Relaxed structures: Al0.8125Ga0.1875As0.4375P0.5625/AlAs0.5P0.5 on AlAs0.5P0.5(001)

Each layer is strained to the substrate's lattice, and an alloy is one quasirandom cell.

Bulk Al0.8125Ga0.1875As0.4375P0.5625, strained in its (001) plane (13 Al, 7 As, 3 Ga and 9 P atoms), relaxed in r2SCAN+rVV10:
32
Lattice="7.8687 0 0 0 7.8687 0 0 0 11.0556" pbc="T T T"
Al 3.937 0.003 0.606
Al 0 0.002 0.691
Al 3.983 3.93 0.653
Al 7.82 3.931 0.739
As 1.993 0.008 2.084
As 5.878 0.011 2.083
As 1.991 3.926 2.081
P 5.877 3.925 2.085
Al 1.975 1.97 3.538
Al 5.891 2.016 3.496
Al 2.017 5.899 3.499
Ga 5.857 5.856 3.455
P 3.948 1.981 4.865
P 7.853 1.983 4.862
P 3.95 5.887 4.861
As 7.857 5.888 4.862
Al 7.816 0.04 6.23
Al 3.938 3.935 6.221
Al 3.983 7.866 6.176
Al 7.864 3.896 6.276
As 1.986 0.007 7.585
P 5.878 0.005 7.59
P 1.988 3.928 7.585
P 5.88 3.927 7.588
Al 5.85 1.969 8.935
Ga 5.861 5.898 8.928
Al 2.018 2.016 8.98
Ga 2.009 5.855 8.97
P 3.95 1.982 10.343
As 7.853 1.983 10.337
P 3.95 5.886 10.34
As 7.855 5.886 10.345

A superlattice of the two layers (44 Al, 25 As, 4 Ga and 23 P atoms), relaxed in r2SCAN:
96
Lattice="7.8687 0 0 0 7.8687 0 0 0 33.2631" pbc="T T T"
Al 7.828 3.936 0.748
Al 3.972 3.959 0.703
Al 3.927 7.839 0.656
Al 0.009 7.864 0.701
As 1.982 0.004 2.12
As 5.889 0.007 2.099
As 1.98 3.928 2.117
P 5.887 3.928 2.101
Al 5.894 2.015 3.507
Al 2.009 5.898 3.53
Ga 5.866 5.855 3.475
Al 1.973 1.969 3.561
P 3.951 1.981 4.874
P 7.851 1.983 4.878
P 3.954 5.887 4.874
As 7.856 5.888 4.891
Al 7.815 0.043 6.244
Al 3.94 3.935 6.229
Al 3.984 7.867 6.184
Al 7.863 3.894 6.289
As 1.987 0.009 7.59
P 5.877 0.008 7.596
P 1.99 3.926 7.59
P 5.879 3.927 7.593
Al 5.85 1.97 8.934
Ga 5.86 5.899 8.926
Al 2.018 2.016 8.982
Ga 2.01 5.854 8.968
P 3.953 1.982 10.338
As 7.851 1.983 10.334
P 3.951 5.887 10.337
As 7.853 5.887 10.34
Al 3.941 0.005 11.652
Al 7.865 0.002 11.739
Al 3.985 3.929 11.699
Al 7.815 3.933 11.786
As 1.995 0.011 13.117
As 5.876 0.013 13.134
As 1.992 3.925 13.113
P 5.874 3.924 13.136
Al 5.893 2.016 14.55
Al 2.022 5.9 14.519
Ga 5.846 5.857 14.501
Al 1.973 1.972 14.565
P 3.934 1.983 15.901
P 7.867 1.984 15.897
As 0 5.889 15.881
P 3.934 5.888 15.903
Al 3.942 0.004 17.214
Al 7.859 0.033 17.253
Al 0.037 3.906 17.297
Al 3.899 3.932 17.258
As 5.887 0 18.675
P 1.981 3.936 18.653
As 5.889 3.936 18.673
As 1.98 7.867 18.656
Al 1.978 2.015 20.035
Al 5.892 1.97 20.094
Al 2.004 5.854 20.054
Al 5.861 5.899 20.111
As 0.019 1.982 21.486
As 3.916 1.981 21.5
As 0.017 5.887 21.477
P 3.915 5.886 21.465
Al 3.885 7.814 22.845
Al 0.003 3.939 22.935
Al 3.93 3.987 22.89
Al 0.05 7.865 22.891
P 5.886 3.952 24.249
As 5.887 7.853 24.249
P 1.982 3.95 24.251
P 1.983 7.852 24.253
Al 2.014 1.97 25.564
Al 5.853 2.015 25.61
Al 1.971 5.898 25.61
Al 5.899 5.855 25.656
As 0.016 1.981 26.971
P 3.917 1.982 26.971
P 0.017 5.886 26.966
P 3.918 5.887 26.971
Al 3.885 3.937 28.33
Al 0.007 7.817 28.33
Al 3.927 7.866 28.286
Al 0.052 3.984 28.373
P 1.983 3.953 29.747
As 5.888 3.952 29.726
As 5.887 7.848 29.729
As 1.982 7.85 29.751
Al 1.965 2.015 31.107
Al 5.906 1.968 31.125
Al 2.019 5.853 31.166
Al 5.85 5.897 31.187
As 3.934 1.98 32.539
As 0.002 1.982 32.555
As 0.003 5.885 32.555
P 3.933 5.884 32.575
